Relaxed structures: P63/mmc Cr2AlC(0001) on Cmcm YGe(001)

10 cells of Cr2AlC(0001) on 3 of YGe(001), with [11-20] along [1-10]; the film is strained by +2.6% and −3.2% in the plane and +0.1% along its normal. The learned potential PET-MAD placed the film on the substrate, for up to three pairs of terminations. DFT then relaxed up to 6 Å on each side of the interface, with the rest of the substrate held and the rest of the film rigid, and the same atoms of each slab alone.

The interface (20 Al, 20 C, 40 Cr, 18 Ge and 18 Y atoms), relaxed in r2SCAN+rVV10:
116
Lattice="-2.1382 5.3425 0 -10.6909 -5.3425 0 0 0 36" pbc="T T F"
Ge -10.687 -0.622 6.503
Ge -6.41 -0.622 6.503
Ge -2.134 -0.622 6.503
Y -10.689 -3.862 6.558
Y -8.551 1.481 6.558
Y -4.275 1.481 6.558
Y -8.55 -1.413 8.504
Y -4.274 -1.413 8.504
Ge -10.69 0.96 8.518
Ge -6.413 0.96 8.518
Ge -2.137 0.96 8.518
Y -2.136 3.929 8.504
Y -10.689 -3.823 10.529
Ge -10.691 -0.857 10.539
Ge -6.414 -0.857 10.539
Ge -2.138 -0.857 10.539
Y -8.55 1.52 10.529
Y -4.274 1.52 10.529
Y -4.263 -1.484 12.483
Y -8.531 -1.442 12.523
Ge -2.133 0.957 12.482
Y -2.132 3.909 12.493
Ge -6.36 0.935 12.559
Ge -10.649 0.965 12.575
Ge -2.175 -0.9 14.338
Y -10.737 -3.762 14.453
Ge -6.346 -0.919 14.451
Ge -10.697 -0.818 14.517
Y -8.465 1.388 14.634
Y -4.102 1.456 14.631
Y -8.352 -1.713 16.392
Y -4.228 -1.702 16.392
Y -2.442 4.385 16.454
Ge -6.136 0.55 16.704
Ge -10.487 0.494 16.807
Ge -1.839 1.654 16.863
Cr -6.252 -1.179 18.713
Cr -7.307 1.427 18.729
Cr -7.983 -3.401 18.805
Cr -10.787 -2.878 18.752
Cr -9.133 -0.638 18.821
Cr -4.542 0.892 18.758
Cr -2.821 2.945 18.837
Cr -11.759 -0.168 18.865
Cr -1.793 0.3 18.859
Cr -5.539 3.594 18.917
C -10.945 -4.461 19.836
C -6.457 -2.822 19.751
C -9.254 -2.306 19.787
C -11.998 -1.815 19.834
C -4.756 -0.701 19.824
C -7.543 -0.157 19.788
C -5.825 1.945 19.822
C -3.043 1.383 19.904
C -4.054 4.051 19.946
C -10.324 0.387 19.962
Cr -9.47 -3.877 20.937
Cr -4.989 -2.313 20.889
Cr -7.738 -1.758 20.867
Cr -10.512 -1.28 20.934
Cr -6.041 0.356 20.894
Cr -8.781 0.93 20.921
Cr -1.518 1.932 20.95
Cr -2.574 4.612 20.947
Cr -3.263 -0.194 20.972
Cr -4.323 2.448 20.966
Al -7.906 -3.378 23.002
Al -10.689 -2.864 23.029
Al -6.206 -1.264 22.996
Al -8.964 -0.727 22.998
Al -11.746 -0.19 23.022
Al -1.702 0.329 23.024
Al -4.501 0.86 23.025
Al -7.265 1.414 23.008
Al -2.77 2.999 23.02
Al -5.572 3.535 23.021
Cr -9.441 -3.926 25.093
Cr -4.951 -2.323 25.093
Cr -7.73 -1.789 25.093
Cr -10.51 -1.254 25.093
Cr -3.24 -0.186 25.093
Cr -6.02 0.348 25.093
Cr -8.799 0.883 25.093
Cr -1.53 1.951 25.093
Cr -4.309 2.485 25.093
Cr -2.599 4.622 25.093
C -10.95 -4.455 26.178
C -6.46 -2.852 26.178
C -9.24 -2.318 26.178
C -12.02 -1.784 26.178
C -4.75 -0.715 26.178
C -7.529 -0.181 26.178
C -10.309 0.353 26.178
C -3.039 1.422 26.178
C -5.819 1.956 26.178
C -4.108 4.093 26.178
Cr -7.969 -3.381 27.24
Cr -10.748 -2.847 27.24
Cr -6.258 -1.244 27.24
Cr -9.038 -0.71 27.24
Cr -11.818 -0.176 27.24
Cr -1.768 0.358 27.24
Cr -4.548 0.893 27.24
Cr -7.327 1.427 27.24
Cr -2.837 3.03 27.24
Cr -5.617 3.564 27.24
Al -9.466 -3.923 29.412
Al -4.976 -2.32 29.412
Al -7.756 -1.786 29.412
Al -10.536 -1.251 29.412
Al -3.266 -0.183 29.412
Al -6.045 0.351 29.412
Al -8.825 0.886 29.412
Al -1.555 1.954 29.412
Al -4.335 2.488 29.412
Al -2.624 4.625 29.412

The strained slab of P63/mmc Cr2AlC(0001) alone (20 Al, 20 C and 40 Cr atoms), relaxed in r2SCAN+rVV10:
80
Lattice="-2.1382 5.3425 0 -10.6909 -5.3425 0 0 0 24" pbc="T T F"
Cr -7.858 -3.457 6.739
Cr -10.637 -2.923 6.739
Cr -6.147 -1.32 6.739
Cr -8.926 -0.787 6.739
Cr -11.706 -0.252 6.739
Cr -1.657 0.282 6.739
Cr -4.436 0.816 6.739
Cr -7.216 1.351 6.739
Cr -2.726 2.953 6.739
Cr -5.505 3.488 6.739
C -10.84 -4.53 7.75
C -6.35 -2.927 7.749
C -9.13 -2.393 7.75
C -11.909 -1.858 7.749
C -4.64 -0.79 7.75
C -7.419 -0.255 7.75
C -10.199 0.279 7.749
C -2.929 1.347 7.75
C -5.709 1.882 7.749
C -3.998 4.019 7.749
Cr -9.343 -3.994 8.842
Cr -4.853 -2.391 8.841
Cr -7.633 -1.857 8.842
Cr -10.412 -1.322 8.842
Cr -3.142 -0.254 8.842
Cr -5.922 0.28 8.842
Cr -8.702 0.815 8.841
Cr -1.432 1.883 8.842
Cr -4.212 2.417 8.842
Cr -2.501 4.554 8.841
Al -7.806 -3.472 10.925
Al -10.586 -2.938 10.925
Al -6.096 -1.335 10.925
Al -8.876 -0.801 10.925
Al -11.655 -0.267 10.925
Al -1.606 0.268 10.925
Al -4.386 0.802 10.925
Al -7.165 1.336 10.925
Al -2.675 2.939 10.925
Al -5.455 3.473 10.925
Cr -9.336 -3.997 13.002
Cr -4.846 -2.394 13.002
Cr -7.625 -1.86 13.002
Cr -10.405 -1.326 13.002
Cr -3.135 -0.258 13.002
Cr -5.915 0.277 13.002
Cr -8.694 0.811 13.002
Cr -1.424 1.879 13.002
Cr -4.204 2.414 13.002
Cr -2.494 4.551 13.002
C -10.845 -4.526 14.087
C -6.355 -2.924 14.087
C -9.135 -2.389 14.087
C -11.914 -1.855 14.087
C -4.645 -0.787 14.087
C -7.424 -0.252 14.087
C -10.204 0.282 14.087
C -2.934 1.35 14.087
C -5.714 1.885 14.087
C -4.003 4.022 14.087
Cr -7.864 -3.453 15.149
Cr -10.643 -2.919 15.149
Cr -6.153 -1.316 15.149
Cr -8.933 -0.782 15.149
Cr -11.713 -0.247 15.149
Cr -1.663 0.287 15.149
Cr -4.443 0.821 15.149
Cr -7.222 1.355 15.149
Cr -2.732 2.958 15.149
Cr -5.512 3.492 15.149
Al -9.361 -3.994 17.322
Al -4.871 -2.392 17.322
Al -7.651 -1.857 17.322
Al -10.43 -1.323 17.322
Al -3.161 -0.254 17.322
Al -5.94 0.28 17.322
Al -8.72 0.814 17.322
Al -1.45 1.883 17.322
Al -4.23 2.417 17.322
Al -2.519 4.554 17.322

The interface (20 Al, 20 C, 40 Cr, 18 Ge and 18 Y atoms), relaxed in r2SCAN+rVV10:
116
Lattice="-2.1382 5.3425 0 -10.6909 -5.3425 0 0 0 38.4" pbc="T T F"
Y -10.689 -3.862 7.729
Ge -10.687 -0.622 7.674
Ge -6.41 -0.622 7.674
Ge -2.134 -0.622 7.674
Y -8.551 1.481 7.729
Y -4.275 1.481 7.729
Y -8.55 -1.413 9.675
Y -4.274 -1.413 9.675
Ge -10.69 0.96 9.689
Ge -6.413 0.96 9.689
Ge -2.137 0.96 9.689
Y -2.136 3.929 9.675
Y -10.689 -3.823 11.7
Ge -10.691 -0.857 11.71
Ge -6.414 -0.857 11.71
Ge -2.138 -0.857 11.71
Y -8.55 1.52 11.7
Y -4.274 1.52 11.7
Y -2.132 3.908 13.649
Y -8.54 -1.44 13.679
Y -4.283 -1.435 13.685
Ge -10.668 0.958 13.672
Ge -6.42 0.968 13.685
Ge -2.135 0.982 13.682
Ge -10.685 -0.897 15.578
Y -10.643 -3.826 15.674
Ge -6.43 -0.911 15.652
Ge -2.132 -0.857 15.694
Y -8.579 1.5 15.738
Y -4.288 1.513 15.711
Y -2.031 3.94 17.549
Y -4.314 -1.469 17.567
Y -8.614 -1.408 17.578
Ge -2.076 0.905 17.608
Ge -6.467 0.898 17.836
Ge -10.655 0.994 18.045
Al -11.069 -2.257 20.098
Al -6.573 -0.652 20.067
Al -2.083 0.934 20.143
Al -4.903 1.546 20.114
Al -7.572 2.117 20.138
Al -10.007 -4.941 20.157
Al -8.292 -2.757 20.244
Al -9.353 -0.096 20.219
Al -3.231 3.636 20.243
Al -3.792 -1.157 20.369
Cr -11.238 -3.844 22.204
Cr -6.741 -2.238 22.238
Cr -7.817 0.441 22.213
Cr -10.61 0.954 22.244
Cr -3.339 2.024 22.233
Cr -9.549 -1.711 22.258
Cr -12.308 -1.183 22.259
Cr -2.263 -0.638 22.282
Cr -5.067 -0.094 22.263
Cr -6.11 2.566 22.298
C -9.745 -3.319 23.309
C -5.252 -1.705 23.335
C -8.032 -1.169 23.297
C -10.811 -0.642 23.328
C -0.75 -0.101 23.315
C -3.548 0.431 23.326
C -6.33 0.964 23.335
C -9.099 1.497 23.299
C -1.83 2.555 23.304
C -4.605 3.096 23.34
Cr -9.947 -4.914 24.392
Cr -8.239 -2.778 24.38
Cr -11.017 -2.254 24.386
Cr -3.75 -1.168 24.407
Cr -6.538 -0.644 24.388
Cr -9.301 -0.104 24.383
Cr -2.029 0.965 24.387
Cr -4.813 1.492 24.406
Cr -7.607 2.027 24.398
Cr -3.097 3.629 24.392
Al -11.202 -3.856 26.471
Al -6.712 -2.253 26.471
Al -9.491 -1.719 26.471
Al -12.271 -1.185 26.471
Al -2.222 -0.651 26.471
Al -5.001 -0.116 26.471
Al -7.781 0.418 26.471
Al -10.56 0.952 26.471
Al -3.291 2.021 26.471
Al -6.07 2.555 26.471
Cr -9.931 -4.922 28.576
Cr -8.221 -2.785 28.576
Cr -11.001 -2.25 28.576
Cr -3.731 -1.182 28.576
Cr -6.51 -0.648 28.576
Cr -9.29 -0.113 28.576
Cr -2.02 0.955 28.576
Cr -4.8 1.489 28.576
Cr -7.579 2.024 28.576
Cr -3.089 3.626 28.576
C -9.732 -3.315 29.675
C -5.241 -1.712 29.675
C -8.021 -1.178 29.675
C -10.801 -0.643 29.675
C -0.751 -0.109 29.675
C -3.531 0.425 29.675
C -6.311 0.959 29.675
C -9.09 1.494 29.675
C -1.82 2.562 29.675
C -4.6 3.096 29.675
Cr -11.241 -3.844 30.695
Cr -6.751 -2.242 30.695
Cr -9.531 -1.707 30.695
Cr -12.31 -1.173 30.695
Cr -2.261 -0.639 30.695
Cr -5.04 -0.105 30.695
Cr -7.82 0.43 30.695
Cr -10.6 0.964 30.695
Cr -3.33 2.032 30.695
Cr -6.109 2.567 30.695

The strained slab of P63/mmc Cr2AlC(0001) alone (20 Al, 20 C and 40 Cr atoms), relaxed in r2SCAN+rVV10:
80
Lattice="-2.1382 5.3425 0 -10.6909 -5.3425 0 0 0 24" pbc="T T F"
Al -9.98 -4.931 6.793
Al -8.27 -2.795 6.793
Al -11.05 -2.26 6.793
Al -3.78 -1.192 6.793
Al -6.559 -0.658 6.793
Al -9.339 -0.123 6.793
Al -2.069 0.945 6.793
Al -4.849 1.48 6.793
Al -7.628 2.014 6.793
Al -3.138 3.617 6.793
Cr -11.254 -3.863 8.877
Cr -6.763 -2.26 8.877
Cr -9.543 -1.726 8.877
Cr -12.323 -1.191 8.877
Cr -2.273 -0.657 8.877
Cr -5.053 -0.123 8.877
Cr -7.832 0.411 8.877
Cr -10.612 0.946 8.877
Cr -3.342 2.014 8.877
Cr -6.122 2.548 8.877
C -9.749 -3.33 9.95
C -5.259 -1.727 9.95
C -8.039 -1.193 9.95
C -10.818 -0.658 9.95
C -0.769 -0.124 9.95
C -3.548 0.41 9.95
C -6.328 0.944 9.95
C -9.108 1.479 9.95
C -1.838 2.547 9.95
C -4.617 3.081 9.95
Cr -9.957 -4.933 11.022
Cr -8.246 -2.796 11.022
Cr -11.026 -2.261 11.022
Cr -3.756 -1.193 11.022
Cr -6.536 -0.659 11.022
Cr -9.316 -0.124 11.022
Cr -2.046 0.944 11.022
Cr -4.825 1.478 11.022
Cr -7.605 2.013 11.022
Cr -3.115 3.615 11.022
Al -11.212 -3.873 13.102
Al -6.722 -2.27 13.102
Al -9.501 -1.736 13.102
Al -12.281 -1.202 13.102
Al -2.231 -0.667 13.102
Al -5.011 -0.133 13.102
Al -7.791 0.401 13.102
Al -10.57 0.935 13.102
Al -3.3 2.004 13.102
Al -6.08 2.538 13.102
Cr -9.941 -4.939 15.207
Cr -8.231 -2.802 15.207
Cr -11.01 -2.267 15.207
Cr -3.74 -1.199 15.207
Cr -6.52 -0.665 15.207
Cr -9.3 -0.13 15.207
Cr -2.03 0.938 15.207
Cr -4.81 1.472 15.207
Cr -7.589 2.007 15.207
Cr -3.099 3.609 15.207
C -9.741 -3.332 16.305
C -5.251 -1.729 16.305
C -8.031 -1.195 16.305
C -10.81 -0.66 16.305
C -0.761 -0.126 16.305
C -3.541 0.408 16.305
C -6.32 0.942 16.305
C -9.1 1.477 16.305
C -1.83 2.545 16.305
C -4.61 3.079 16.305
Cr -11.251 -3.861 17.326
Cr -6.761 -2.259 17.326
Cr -9.54 -1.724 17.326
Cr -12.32 -1.19 17.326
Cr -2.271 -0.656 17.326
Cr -5.05 -0.122 17.326
Cr -7.83 0.413 17.326
Cr -10.61 0.947 17.326
Cr -3.34 2.015 17.326
Cr -6.119 2.55 17.326
